Relaxed point defects in Ra3SnSi3Se (Cm)

Each is one defect in a periodic cell, named by the atoms that it adds and removes. Nearby atoms may have rearranged, and its site needn't be the most stable one. Unless it was free, the lattice is the bulk crystal's, which may come from another functional.

One Se vacancy (Ra24Se7Si24Sn8), relaxed in r2SCAN+rVV10:
63
Lattice="0 -12.8151 0 -12.8509 0 -0.0066 -12.6645 -12.8151 -13.1926" pbc="T T T"
Ra -19.092 -19.221 -13.182
Ra -12.665 -12.82 -13.183
Ra -21.447 -23.373 -13.119
Ra -15.064 -21.486 -13.133
Ra -23.759 -19.218 -13.148
Ra -15.031 -16.943 -13.119
Ra -21.458 -15.095 -13.125
Ra -17.339 -12.815 -13.136
Se -18.248 -22.431 -13.038
Se -24.663 -16.024 -13.034
Se -18.239 -16.014 -13.033
Sn -21.464 -20.706 -10.615
Si -16.324 -19.232 -10.553
Sn -21.436 -17.749 -10.596
Sn -14.996 -14.286 -10.594
Si -22.768 -12.798 -10.562
Sn -14.972 -11.33 -10.621
Sn -13.579 -19.256 -10.489
Sn -20.02 -12.816 -10.473
Ra -18.242 -16.2 -9.691
Ra -11.828 -15.849 -9.684
Ra -11.816 -9.785 -9.652
Ra -18.251 -9.43 -9.692
Si -15.237 -20.458 -8.802
Sn -10.204 -19.22 -8.755
Si -15.23 -18.001 -8.811
Si -8.838 -14.039 -8.803
Sn -16.622 -12.798 -8.778
Si -8.826 -11.584 -8.799
Si -20.294 -19.235 -8.702
Si -13.86 -12.803 -8.696
Se -18.394 -16.004 -6.386
Se -11.97 -16.034 -6.378
Ra -6.537 -12.815 -6.389
Se -18.393 -9.628 -6.388
Se -11.966 -9.595 -6.363
Ra -12.963 -6.404 -6.386
Ra -8.741 -16.891 -6.336
Ra -15.166 -15.143 -6.348
Ra -11.089 -12.819 -6.319
Ra -15.167 -10.479 -6.341
Ra -8.734 -8.741 -6.335
Ra -17.512 -6.409 -6.332
Si -8.782 -14.041 -3.928
Si -16.415 -12.804 -3.942
Si -13.957 -12.81 -3.927
Si -8.778 -11.578 -3.932
Si -15.2 -7.643 -3.935
Si -10.006 -6.414 -3.944
Si -7.547 -6.419 -3.918
Si -15.193 -5.18 -3.932
Ra -11.988 -9.584 -3.12
Ra -5.56 -9.639 -3.127
Ra -11.983 -3.232 -3.123
Ra -5.559 -3.174 -3.121
Si -2.346 -14.04 -2.289
Si -10.016 -12.797 -2.304
Si -7.551 -12.81 -2.3
Si -2.334 -11.578 -2.283
Si -8.801 -7.645 -2.285
Si -13.975 -6.423 -2.295
Si -3.589 -6.408 -2.31
Si -8.789 -5.182 -2.294
